Relaxed structures: AlAs0.125Sb0.875/AlSb on InAs(001)

Each layer is strained to the substrate's lattice, and an alloy is one quasirandom cell.

A superlattice of the two layers (Al48As4Sb44), relaxed in r2SCAN:
96
Lattice="8.6069 0 0 0 8.6069 0 0 0 37.071" pbc="T T T"
Al 4.297 4.303 0.73
Al 4.195 0.005 0.835
Al 0.008 4.274 0.778
Al 0.117 0.032 0.878
As 2.179 0.032 2.321
Sb 6.438 0.026 2.299
Sb 2.175 4.285 2.313
Sb 6.433 4.274 2.303
Al 2.164 6.563 3.722
Al 2.252 2.059 3.819
Al 6.45 6.458 3.804
Al 6.341 2.143 3.903
Sb 0.013 2.137 5.309
As 4.278 2.132 5.32
Sb 0.023 6.471 5.31
Sb 4.285 6.468 5.323
Al 4.301 0.102 6.786
Al 4.287 4.195 6.766
Al -0.001 0.004 6.875
Al 0.013 4.3 6.852
Sb 2.173 0.015 8.385
Sb 6.432 0.016 8.384
Sb 2.173 4.287 8.383
Sb 6.434 4.287 8.385
Al 2.153 2.151 9.95
Al 2.168 6.454 9.927
Al 6.44 6.471 9.95
Al 6.456 2.136 9.972
Sb 0.017 2.131 11.515
Sb 4.289 2.131 11.515
Sb 0.016 6.477 11.515
Sb 4.288 6.479 11.515
Al 0.004 4.289 13.048
Al 4.3 4.305 13.024
Al 0.109 0.017 13.134
Al 4.202 0.002 13.113
As 2.172 0.025 14.58
Sb 6.443 0.019 14.577
Sb 2.168 4.29 14.59
Sb 6.439 4.279 14.59
Al 2.16 6.569 15.996
Al 2.248 2.052 16.083
Al 6.453 6.46 16.093
Al 6.343 2.139 16.179
Sb 0.018 2.128 17.585
As 4.271 2.125 17.582
Sb 0.03 6.478 17.597
Sb 4.278 6.473 17.599
Al 4.272 4.189 19.023
Al 4.298 0.107 19.065
Al 0.029 4.295 19.12
Al 0.001 0.008 19.168
Sb 6.429 4.28 20.614
Sb 2.179 0.021 20.68
Sb 6.425 0.022 20.671
Sb 2.179 4.278 20.67
Al 6.452 2.165 22.235
Al 6.425 6.441 22.19
Al 2.18 6.452 22.211
Al 2.154 2.152 22.258
Sb 8.601 6.45 23.745
Sb 4.309 2.156 23.81
Sb 8.601 2.155 23.801
Sb 4.308 6.45 23.8
Al 8.606 4.316 25.347
Al 8.604 8.593 25.342
Al 4.304 4.305 25.368
Al 4.306 8.604 25.363
Sb 2.146 4.307 26.92
Sb 6.46 4.307 26.92
Sb 2.147 8.603 26.921
Sb 6.46 8.603 26.92
Al 2.15 2.155 28.487
Al 6.457 2.152 28.481
Al 2.151 6.452 28.491
Al 6.456 6.454 28.486
Sb 4.308 2.157 30.053
Sb 8.603 2.158 30.051
Sb 4.308 6.45 30.052
Sb 8.603 6.45 30.051
Al 8.606 -0.001 31.602
Al 4.319 4.307 31.632
Al 8.593 4.305 31.626
Al 4.306 8.604 31.609
Sb 2.148 4.31 33.17
Sb 6.46 4.309 33.229
Sb 2.148 8.601 33.161
Sb 6.461 8.602 33.17
Al 2.152 2.15 34.712
Al 2.137 6.458 34.737
Al 6.459 2.121 34.76
Al 6.47 6.487 34.783
Sb 0.026 2.124 36.301
Sb 4.282 2.124 36.291
Sb 4.281 6.487 36.3
Sb 0.024 6.483 36.359
